Relaxed crystal structures

Ca2IrB (R3m), relaxed in optB86b-vdW:
{"group": "R3m", "cell": {"a": 3.659, "c": 22.976}, "sites": [["Ca", "3a", 0, 0, 0], ["Ca", "3a", 0, 0, 0.184], ["Ir", "3a", 0, 0, 0.4252], ["B", "3a", 0, 0, 0.7587]]}

Sr2IrAl (R3m), relaxed in optB86b-vdW:
{"group": "R3m", "cell": {"a": 4.279, "c": 24.259}, "sites": [["Sr", "3a", 0, 0, 0], ["Sr", "3a", 0, 0, 0.1758], ["Ir", "3a", 0, 0, 0.421], ["Al", "3a", 0, 0, 0.7546]]}

Sr2RhGa (R3m), relaxed in optB86b-vdW:
{"group": "R3m", "cell": {"a": 4.311, "c": 23.811}, "sites": [["Sr", "3a", 0, 0, 0], ["Sr", "3a", 0, 0, 0.174], ["Rh", "3a", 0, 0, 0.4199], ["Ga", "3a", 0, 0, 0.7538]]}

Ba2PtCu (R3m), relaxed in optB86b-vdW:
{"group": "R3m", "cell": {"a": 4.487, "c": 24.26}, "sites": [["Ba", "3a", 0, 0, 0], ["Ba", "3a", 0, 0, 0.1641], ["Pt", "3a", 0, 0, 0.4152], ["Cu", "3a", 0, 0, 0.7488]]}

Sr2RhGe (R3m), relaxed in optB86b-vdW:
{"group": "R3m", "cell": {"a": 4.295, "c": 24.122}, "sites": [["Sr", "3a", 0, 0, 0], ["Sr", "3a", 0, 0, 0.1699], ["Rh", "3a", 0, 0, 0.4181], ["Ge", "3a", 0, 0, 0.7516]]}
